Relaxed structures from a DFT study of an N vacancy in a stack of amorphous ZrO2 between TiN(001) electrodes

They can include metastable forms and reference structures, such as a clean host or a free molecule. Learned potentials proposed many of the starting structures, and made any amorphous part.

A periodic cell (N64O104Ti65Zr52, net moment 0.9 μB), relaxed in r2SCAN:
285
Lattice="10.79 0 0 0 10.79 0 -0.0182 1.309 27.4217" pbc="T T T"
N 3.302 1.69 0.026
Ti 9.581 2.945 0.031
Ti 2.829 3.763 0.04
Ti 6.995 4.628 0.03
Ti 4.522 6.244 0.049
N 5.784 0.028 0.092
Ti 7.808 0.392 0.08
Ti 1.303 1.277 0.08
Ti 5.296 2.07 0.066
N 0.808 3.341 0.054
Ti 0.421 5.399 0.069
N 2.453 5.825 0.091
N 6.608 6.653 0.069
Ti 8.662 7.051 0.067
Ti 2.065 7.927 0.107
Ti 6.157 8.711 0.11
Ti 10.413 9.565 0.083
N 1.637 9.992 0.13
Ti 3.715 10.438 0.053
N 7.86 0.435 2.141
Ti 9.94 0.855 2.072
N 5.363 2.101 2.135
Ti 7.437 2.502 2.076
N 9.515 2.925 2.108
N 2.874 3.756 2.126
Ti 4.951 4.181 2.107
N 7.023 4.581 2.098
Ti 9.087 4.984 2.074
N 0.381 5.416 2.134
N 4.534 6.248 2.138
N 8.687 7.068 2.126
Ti 10.776 7.495 2.136
Ti 4.113 8.328 2.138
Ti 8.265 9.154 2.113
N 1.221 1.271 2.157
Ti 3.295 1.679 2.157
Ti 0.797 3.345 2.163
Ti 2.465 5.829 2.175
Ti 6.608 6.648 2.163
N 2.047 7.909 2.172
N 6.195 8.736 2.163
N 10.349 9.567 2.15
Ti 1.628 9.988 2.196
N 3.708 10.404 2.163
Ti 5.79 10.825 2.171
N 7.442 2.511 4.211
Ti 9.51 2.925 4.245
N 4.949 4.171 4.237
Ti 7.034 4.578 4.22
N 9.099 4.997 4.232
Ti 0.365 5.414 4.235
N 6.612 6.66 4.248
Ti 8.692 7.064 4.247
Ti 7.876 0.447 4.263
N 9.931 0.852 4.261
Ti 1.2 1.27 4.267
N 3.291 1.687 4.27
Ti 5.37 2.099 4.254
N 0.796 3.345 4.266
Ti 2.879 3.756 4.262
N 2.46 5.833 4.258
Ti 4.542 6.251 4.257
N 10.76 7.492 4.258
Ti 2.055 7.909 4.263
N 4.122 8.323 4.266
Ti 6.191 8.744 4.267
N 8.277 9.15 4.264
Ti 10.346 9.57 4.277
N 1.635 9.983 4.278
Ti 3.708 10.396 4.294
N 5.787 10.811 4.274
Ti 7.437 2.491 6.329
N 7.026 4.584 6.329
Ti 2.448 5.836 6.34
Ti 6.622 6.68 6.331
Ti 8.274 9.148 6.341
N 7.866 0.434 6.394
Ti 9.932 0.835 6.449
N 1.21 1.269 6.362
Ti 3.285 1.686 6.397
N 5.37 2.095 6.365
N 9.514 2.927 6.362
Ti 0.81 3.357 6.367
N 2.872 3.768 6.351
Ti 4.939 4.179 6.37
Ti 9.095 5.019 6.377
N 0.376 5.42 6.367
N 4.541 6.256 6.362
N 8.689 7.081 6.369
Ti 10.754 7.505 6.368
N 2.052 7.912 6.404
Ti 4.147 8.317 6.386
N 6.204 8.741 6.398
N 10.35 9.564 6.407
Ti 1.623 9.984 6.367
N 3.715 10.39 6.378
Ti 5.809 10.811 6.383
Ti 1.135 1.277 8.416
Ti 5.421 2.062 8.425
N 7.434 2.499 8.435
Ti 2.861 3.843 8.394
Ti 7.016 4.574 8.413
Ti 0.367 5.485 8.444
Ti 4.56 6.314 8.448
N 6.627 6.686 8.415
Ti 3.728 10.319 8.417
Ti 7.842 0.541 8.476
N 3.278 1.659 8.457
Ti 9.48 2.946 8.454
N 0.812 3.388 8.51
N 4.936 4.183 8.516
N 9.085 5.001 8.543
N 2.458 5.839 8.463
Ti 8.671 6.971 8.451
N 10.76 7.494 8.51
Ti 2.074 7.87 8.542
N 4.151 8.316 8.548
Ti 6.134 8.712 8.498
Ti 10.491 9.512 8.481
N 1.632 9.984 8.506
N 9.898 0.811 8.638
N 5.829 10.803 8.561
O 6.942 4.498 10.406
O 9.598 2.97 10.493
O 2.981 3.59 10.452
O 4.606 6.331 10.533
O 8.626 6.954 10.487
Zr 3.14 1.489 10.582
O 1.091 1.582 10.58
O 5.196 2.087 10.588
O 2.268 7.986 10.588
O 6.246 8.82 10.6
O 10.129 9.459 10.592
O 3.968 10.372 10.64
O 7.924 10.954 10.655
Zr 4.957 4.375 10.789
Zr 9.976 0.835 10.94
Zr 0.896 3.829 10.927
Zr 8.832 4.989 10.948
Zr 5.965 11.036 11.279
Zr 4.252 8.238 11.362
Zr 8.216 8.675 11.417
Zr 0.819 8.594 11.858
O 1.879 4.982 12.271
O 10.303 4.321 12.525
O 0.616 10.509 12.532
O 3.138 1.543 12.658
O 10.082 7.665 12.685
O 9.539 1.591 12.778
O 5.228 4.243 12.827
O 7.847 4.803 12.817
O 5.459 9.755 12.804
O 4.72 7.151 13.049
O 7.475 7.465 13.026
O 2.697 8.84 12.989
O 6.171 1.358 13.084
O 8.405 9.882 13.24
Zr 8.832 3.277 13.733
Zr 4.577 2.53 13.847
Zr 6.309 5.934 13.758
Zr 2.339 10.805 13.792
Zr 1.111 4.755 14.034
Zr 9.76 11.069 14.384
O 2.955 3.691 14.472
Zr 8.987 7.798 14.479
Zr 6.47 10.437 14.475
O 1.772 6.578 14.653
Zr 3.548 7.668 14.712
O 0.971 0.942 14.858
O 10.489 3.316 14.918
O 4.072 11.454 14.854
O 8.057 1.392 14.953
O 10.487 9.237 14.967
O 4.821 5.974 15.205
O 7.8 3.939 15.326
O 10.04 6.086 15.334
O 7.437 6.599 15.493
O 5.113 8.914 15.503
O 2.448 9.5 15.524
O 7.764 9.15 15.576
O 5.238 3.091 15.699
Zr 3.745 4.575 16.181
O 1.589 4.456 16.365
O 6.098 11.25 16.459
O 10.055 11.414 16.542
Zr 7.104 2.367 16.62
Zr 0.304 2.432 16.687
O 3.076 6.958 16.737
Zr 0.629 9.904 16.735
Zr 3.978 10.498 16.688
Zr 8.65 5.213 16.775
Zr 0.989 6.42 16.765
Zr 6.625 8.142 17.015
O 10.57 8.019 17.235
O 1.879 1.084 17.386
O 9.197 3.036 17.448
O 6.91 4.306 17.666
O 3.823 3.905 18.05
O 10.364 5.399 17.976
O 8.021 6.791 18.012
O 5.064 9.245 18.039
O 5.338 6.727 18.105
O 2.375 9.358 18.064
O 4.292 0.957 18.238
O 7.646 9.297 18.414
O 7.471 1.557 18.561
O 0.767 3.041 18.642
Zr 3.601 7.672 18.707
O 10.631 9.896 18.731
Zr 2.854 2.372 18.809
O 1.82 6.491 18.775
Zr 9.31 8.259 18.957
Zr 6.098 10.901 19.037
Zr 6.329 5.377 19.263
Zr 9.135 2.489 19.603
Zr 0.699 5.13 19.755
Zr 1.553 10.168 19.773
O 7.851 4.046 20.172
O 5.201 1.605 20.394
O 9.939 6.562 20.377
O 2.417 1.107 20.492
O 10.572 1.07 20.541
O 2.307 3.71 20.464
O 3.928 6.737 20.52
O 3.507 9.434 20.456
O 5.243 4.303 20.592
O 7.207 6.584 20.702
O 6.127 9.957 20.797
O 9.1 9.073 20.898
O 10.269 3.825 20.961
O 1.192 8.716 21.017
O 8.041 1.623 21.209
Zr 3.525 4.928 21.605
O 1.569 6.053 21.558
Zr 6.276 2.8 21.729
Zr 8.662 5.287 21.667
Zr 1.144 2.359 21.82
Zr 4.185 11.22 21.771
Zr 6.943 8.402 21.89
Zr 3.134 8.047 22.042
Zr 9.314 10.929 21.975
Zr 10.518 7.749 22.116
O 5.288 7.905 22.621
O 5.5 1.429 22.931
O 2.769 1.595 22.864
O 8.381 7.112 22.898
O 7.567 4.029 22.964
O 10.421 1.687 23.093
O 1.865 3.901 23.062
O 4.593 3.981 23.073
O 10.262 5.684 23.148
O 10.437 9.625 23.114
O 3.578 9.753 23.13
O 7.77 10.065 23.092
O 3.447 6.262 23.247
O 1.423 7.802 23.426
Zr 1.473 5.744 23.896
Zr 3.319 2.76 24.529
Zr 9.06 6.389 24.824
Zr 4.772 5.736 24.866
Zr 0.243 8.887 24.962
Zr 10.253 2.141 25.136
Zr 7.279 3.615 25.099
Zr 4.07 9.718 25.128
Zr 7.991 10.341 25.113
O 8.017 1.681 25.196
O 6.954 5.749 25.19
O 9.36 4.15 25.279
O 2.893 4.918 25.33
O 1.373 2.571 25.389
O 5.244 3.532 25.407
O 0.297 6.699 25.431
O 4.465 7.612 25.43
O 8.852 8.42 25.366
O 10.193 10.85 25.431
O 3.742 11.753 25.424
O 2.097 9.332 25.531
O 6.093 10.004 25.453
N 7.402 3.787 27.315
N 4.908 5.51 27.314
N 9.061 6.298 27.295
N 9.948 2.157 27.352
N -0.018 8.806 27.384
N 4.096 9.649 27.414
N 8.23 10.441 27.398
